Relaxed surfaces of PTm2S2Li (P-3m1)

Miller indices refer to the conventional cell with roughly a = 3.9 Å, c = 9.3 Å. A slab's termination, or an adsorbate's site, needn't be the most stable one. Unless it was free, the lattice is the bulk crystal's, which may come from another functional.

A (01-12) slab (5 Li, 5 P, 10 S and 10 Tm atoms), relaxed in r2SCAN:
30
Lattice="3.8867 0 0 0 11.5323 0 0 0 26.3311" pbc="T T F"
P 0 11.519 7.637
S 0 3.791 7.684
S 0 7.747 7.674
Tm 1.943 1.928 7.775
Li 1.943 6.002 7.878
Tm 1.943 9.533 7.851
Li 0 7.725 10.27
P 1.943 1.963 10.446
Tm 0 3.965 10.357
S 1.943 5.82 10.426
S 1.943 9.636 10.458
Tm 0 11.501 10.47
S 0 0.08 13.149
Tm 1.943 5.925 13.111
Tm 1.943 1.935 13.22
P 0 3.93 13.166
S 0 7.78 13.182
Li 1.943 9.696 13.166
S 1.943 2.04 15.905
P 1.943 5.897 15.885
Tm 0 7.891 15.862
S 1.943 9.756 15.873
Tm 0 3.895 15.974
Li 0 0.135 16.061
Li 1.943 1.857 18.454
Tm 1.943 9.859 18.48
S 0 4.068 18.647
Tm 1.943 5.931 18.556
S 0 0.112 18.657
P 0 7.873 18.694

A (01-12) slab (7 Li, 7 P, 14 S and 14 Tm atoms), relaxed in r2SCAN with the first 18 atoms held:
42
Lattice="3.8867 0 0 0 11.5323 0 0 0 31.7971" pbc="T T F"
Tm 1.943 5.921 13.116
S 0 0.078 13.171
Tm 1.943 1.939 13.215
P 0 3.93 13.166
S 0 7.781 13.16
Li 1.943 9.696 13.166
Tm 0 7.886 15.849
Li 0 0.129 15.899
S 1.943 2.043 15.904
Tm 0 3.904 15.948
P 1.943 5.895 15.899
S 1.943 9.746 15.893
S 0 0.179 18.626
Li 1.943 2.093 18.631
S 0 4.008 18.637
P 0 7.86 18.631
Tm 1.943 9.851 18.582
Tm 1.943 5.869 18.681
P 0 11.517 7.641
S 0 3.788 7.684
S 0 7.747 7.677
Tm 1.943 1.925 7.775
Li 1.943 6.003 7.878
Tm 1.943 9.532 7.855
Li 0 7.72 10.282
P 1.943 1.96 10.446
Tm 0 3.965 10.357
S 1.943 5.816 10.426
S 1.943 9.64 10.462
Tm 0 11.5 10.475
Tm 0 0.289 21.322
S 1.943 2.15 21.335
S 1.943 5.974 21.371
Tm 0 7.824 21.44
P 1.943 9.829 21.351
Li 0 4.07 21.515
Tm 1.943 2.258 23.942
Li 1.943 5.786 23.919
Tm 1.943 9.864 24.022
S 0 4.043 24.12
S 0 8.002 24.113
P 0 0.273 24.156
